Relaxed surfaces of GdInO3 (P63cm)

Miller indices refer to the conventional cell with roughly a = 6.3 Å, c = 12.3 Å. A slab's termination, or an adsorbate's site, needn't be the most stable one. Unless it was free, the lattice is the bulk crystal's, which may come from another functional.

A (11-20) slab (24 Gd, 24 In and 72 O atoms, net moment 56 μB), relaxed in r2SCAN:
120
Lattice="11.0121 0 0 0 12.3444 0 0 0 27.3775" pbc="T T F"
O 0 1.402 7.753
O 3.782 1.282 7.936
O 7.23 1.282 7.936
O 3.543 5.298 7.885
O 7.469 5.298 7.885
In 0 3.413 8.049
O 0 5.413 8.03
In 3.668 3.295 8.054
In 7.344 3.295 8.054
O 1.842 8.968 8.941
O 9.17 8.968 8.941
Gd 5.506 0.048 8.959
Gd 1.801 0.567 8.991
Gd 9.211 0.567 8.991
Gd 5.506 6.014 9.029
Gd 1.868 6.571 8.979
Gd 9.144 6.571 8.979
O 5.506 10.058 8.979
O 1.83 3.039 9.093
O 9.182 3.039 9.093
O 5.506 3.605 9.1
O 0 11.602 9.728
In 0 9.456 9.802
In 3.667 9.505 9.815
In 7.345 9.505 9.815
O 3.894 7.354 9.875
O 7.118 7.354 9.875
O 3.436 11.636 10.013
O 7.576 11.636 10.013
O 0 7.295 10.148
O 5.506 1.189 10.891
O 2.016 5.427 10.97
O 8.996 5.427 10.97
O 1.664 1.237 11.148
O 9.348 1.237 11.148
In 5.506 3.29 11.191
In 1.842 3.35 11.18
In 9.17 3.35 11.18
O 5.506 5.383 11.25
O 3.669 9.201 12.006
O 7.343 9.201 12.006
O 0 9.832 11.99
Gd 3.654 0.38 12.101
Gd 7.358 0.38 12.101
Gd 0 6.181 12.102
Gd 3.684 6.652 12.094
Gd 7.328 6.652 12.094
Gd 0 12.279 12.093
O 3.667 2.975 12.186
O 7.345 2.975 12.186
O 0 3.724 12.18
O 5.506 11.584 12.954
O 1.702 7.386 13.07
O 9.31 7.386 13.07
In 1.831 9.482 13.054
In 5.506 9.51 13.055
In 9.181 9.482 13.054
O 1.966 11.56 13.249
O 9.046 11.56 13.249
O 5.506 7.423 13.346
O 0 1.251 14.032
O 3.54 5.388 14.129
O 7.472 5.388 14.129
O 3.804 1.214 14.307
O 7.208 1.214 14.307
In 0 3.338 14.322
In 3.675 3.31 14.324
In 7.337 3.31 14.324
O 0 5.412 14.424
O 1.839 9.147 15.191
O 9.173 9.147 15.191
O 5.506 9.896 15.197
Gd 5.506 0.008 15.275
Gd 1.822 0.48 15.283
Gd 9.19 0.48 15.283
Gd 5.506 6.106 15.284
Gd 1.852 6.552 15.276
Gd 9.16 6.552 15.276
O 1.837 3.028 15.371
O 9.175 3.028 15.371
O 5.506 3.66 15.387
O 0 11.555 16.128
O 3.842 7.41 16.23
O 7.171 7.41 16.23
In 0 9.462 16.187
In 3.664 9.523 16.198
In 7.348 9.523 16.198
O 3.49 11.599 16.407
O 7.522 11.599 16.407
O 0 7.361 16.486
O 5.506 1.123 17.229
O 2.07 5.464 17.365
O 8.942 5.464 17.365
O 1.612 1.182 17.503
O 9.4 1.182 17.503
In 1.839 3.333 17.562
In 5.506 3.284 17.575
In 9.173 3.333 17.562
O 5.506 5.429 17.649
O 3.676 9.212 18.285
O 7.336 9.212 18.285
O 0 9.777 18.277
Gd 0 12.187 18.348
Gd 3.638 0.399 18.399
Gd 7.374 0.399 18.399
O 3.664 2.796 18.437
O 7.348 2.796 18.437
O 0 3.886 18.399
Gd 0 6.22 18.418
Gd 3.705 6.739 18.387
Gd 7.307 6.739 18.387
In 1.838 9.467 19.323
In 9.174 9.467 19.323
In 5.506 9.585 19.328
O 5.506 11.585 19.347
O 1.724 7.454 19.441
O 9.288 7.454 19.441
O 1.963 11.47 19.492
O 9.049 11.47 19.492
O 5.506 7.574 19.625

A (21-30) slab (30 Gd, 30 In and 90 O atoms, net moment 70 μB), relaxed in r2SCAN with the first 61 atoms held:
150
Lattice="12.3444 0 0 0 16.8213 0 0 0 26.7045" pbc="T T F"
O 11.573 8.177 11.274
O 1.227 13.488 11.328
O 7.399 4.535 11.798
In 9.495 4.405 11.911
O 5.401 9.846 11.852
In 3.323 10.012 11.91
Gd 0.427 15.62 11.91
O 3.007 15.62 11.91
Gd 6.6 15.62 11.91
O 9.179 15.62 11.91
O 11.573 4.272 12.025
O 1.227 10.174 11.966
O 11.573 0.768 12.431
O 1.227 6.376 12.436
In 9.495 0.801 12.603
In 3.323 6.408 12.605
O 3.683 12.015 12.604
Gd 6.152 12.015 12.604
O 9.855 12.015 12.604
Gd 12.324 12.015 12.604
O 7.399 0.833 12.771
O 5.401 6.441 12.777
O 5.401 2.937 13.182
O 7.399 13.856 13.241
In 3.323 2.804 13.297
Gd 0.427 8.411 13.297
O 3.007 8.411 13.297
Gd 6.6 8.411 13.297
O 9.179 8.411 13.297
In 9.495 14.019 13.298
O 1.227 2.674 13.409
O 11.573 14.184 13.355
O 7.399 10.542 13.879
O 5.401 15.854 13.933
Gd 0.427 4.806 13.991
O 3.007 4.806 13.991
Gd 6.6 4.806 13.991
O 9.179 4.806 13.991
In 9.495 10.412 13.992
In 3.323 16.019 13.991
O 1.227 16.182 14.047
O 11.573 10.28 14.106
O 11.573 6.775 14.512
O 1.227 12.383 14.517
O 3.683 1.202 14.685
Gd 6.152 1.202 14.685
O 9.855 1.202 14.685
Gd 12.324 1.202 14.685
In 9.495 6.808 14.684
In 3.323 12.416 14.686
O 7.399 6.841 14.852
O 5.401 12.449 14.858
O 7.399 3.043 15.322
O 5.401 8.944 15.263
In 9.495 3.205 15.379
O 11.573 3.371 15.436
In 3.323 8.812 15.378
Gd 0.427 14.418 15.378
O 3.007 14.418 15.378
Gd 6.6 14.418 15.378
O 9.179 14.418 15.378
O 5.326 14.685 7.786
O 1.258 14.99 7.8
In 3.305 14.97 7.933
O 1.357 11.19 8.331
O 3.741 0.108 8.504
O 9.927 16.59 8.464
O 5.384 11.229 8.593
In 3.382 11.265 8.568
Gd 12.217 16.668 8.596
Gd 6.07 16.783 8.615
O 7.45 1.697 9.014
O 5.296 7.734 9.12
In 9.468 1.677 9.213
O 11.481 1.961 9.224
O 1.248 7.525 9.227
Gd 0.569 13.176 9.195
Gd 6.545 13.214 9.175
O 8.952 13.157 9.196
O 3.02 13.268 9.23
In 3.276 7.633 9.252
O 7.311 15.366 9.722
In 9.452 15.066 9.795
O 5.275 3.88 9.91
O 1.278 4.222 9.904
Gd 0.503 9.635 9.889
O 2.994 9.638 9.891
Gd 6.572 9.579 9.89
O 8.98 9.593 9.903
O 11.61 14.973 9.941
In 3.27 4.009 9.989
O 1.174 0.318 10.321
O 11.591 11.568 10.292
In 3.296 0.413 10.511
In 9.445 11.553 10.45
O 3.65 6.032 10.589
Gd 6.048 6.008 10.604
O 9.962 6.001 10.61
Gd 12.328 6.023 10.57
O 5.41 0.442 10.712
O 7.279 11.618 10.699
Gd 0.372 2.431 11.139
In 9.465 7.965 11.136
O 5.418 13.749 11.095
Gd 6.624 2.439 11.151
O 9.15 2.393 11.227
O 7.325 7.775 11.17
O 2.933 2.336 11.255
In 3.343 13.635 11.286
O 1.169 8.614 15.497
O 2.858 10.78 15.941
O 7.391 16.561 15.921
Gd 0.434 10.775 16.02
Gd 6.665 10.817 16.007
O 9.126 10.756 16.003
O 5.466 4.982 16.074
In 3.321 5.244 16.142
O 1.157 5.426 16.127
In 9.523 16.387 16.082
O 11.616 16.306 16.206
O 11.507 12.69 16.484
O 1.154 1.605 16.564
O 3.827 7.194 16.647
In 9.518 12.758 16.64
Gd 6.171 7.196 16.721
O 9.814 7.166 16.713
Gd 12.223 7.203 16.686
In 3.334 1.738 16.815
O 7.499 12.79 16.854
O 5.472 1.67 16.963
In 9.444 9.168 17.345
O 9.2 3.535 17.42
O 2.811 3.65 17.396
Gd 6.736 3.59 17.428
Gd 0.386 3.65 17.398
O 7.413 9.06 17.419
O 11.465 9.341 17.416
In 3.329 15.121 17.386
O 5.351 15.167 17.365
O 1.31 14.812 17.543
Gd 0.541 0.068 17.989
Gd 6.688 0.078 17.993
O 2.88 0.207 18.142
In 9.477 5.547 18.058
O 7.459 5.71 18.08
O 9.057 16.696 18.086
O 11.489 5.457 18.195
In 9.531 1.815 18.697
O 11.56 1.886 18.682
O 7.493 2.013 18.977

A (10-10) slab (12 Gd, 12 In and 36 O atoms, net moment 28 μB), relaxed in r2SCAN:
60
Lattice="6.3579 0 0 0 12.3444 0 0 0 24.862" pbc="T T F"
O 1.821 5.305 7.768
O 4.537 11.477 7.768
O 6.188 2.857 7.865
O 0.17 9.029 7.865
Gd 6.294 0.517 8.02
O 2.149 1.275 7.96
In 1.876 3.293 7.991
Gd 0.064 6.689 8.02
O 4.209 7.448 7.96
In 4.482 9.465 7.991
In 5.244 3.339 9.649
O 5.471 5.449 9.641
Gd 3.189 6.166 9.582
In 1.114 9.511 9.649
O 0.887 11.622 9.641
Gd 3.169 12.339 9.582
O 5.1 1.201 9.743
O 3.158 3.703 9.704
O 1.258 7.373 9.743
O 3.2 9.875 9.704
O 2.203 1.24 11.346
O 4.155 7.412 11.346
O 6.329 3.031 11.484
In 2.1 3.336 11.535
O 0.028 9.203 11.484
In 4.258 9.509 11.535
Gd 6.356 0.428 11.567
Gd 0.002 6.6 11.567
O 2.029 5.41 11.667
O 4.328 11.582 11.667
O 5.208 5.41 13.195
O 1.149 11.582 13.195
Gd 3.177 0.428 13.295
In 5.278 3.336 13.327
Gd 3.181 6.6 13.295
In 1.079 9.509 13.327
O 3.151 3.031 13.378
O 3.207 9.203 13.378
O 5.382 1.24 13.516
O 0.976 7.412 13.516
O 1.921 1.201 15.119
O 4.437 7.373 15.119
In 2.065 3.339 15.213
O 6.337 3.703 15.158
O 2.292 5.449 15.221
In 4.293 9.511 15.213
O 0.021 9.875 15.158
O 4.066 11.622 15.221
Gd 0.01 6.166 15.28
Gd 6.348 12.339 15.28
Gd 3.115 0.517 16.842
Gd 3.243 6.689 16.842
O 5.328 1.275 16.902
In 5.055 3.293 16.871
O 1.03 7.448 16.902
In 1.303 9.465 16.871
O 3.009 2.857 16.997
O 3.348 9.029 16.997
O 5 5.305 17.094
O 1.358 11.477 17.094
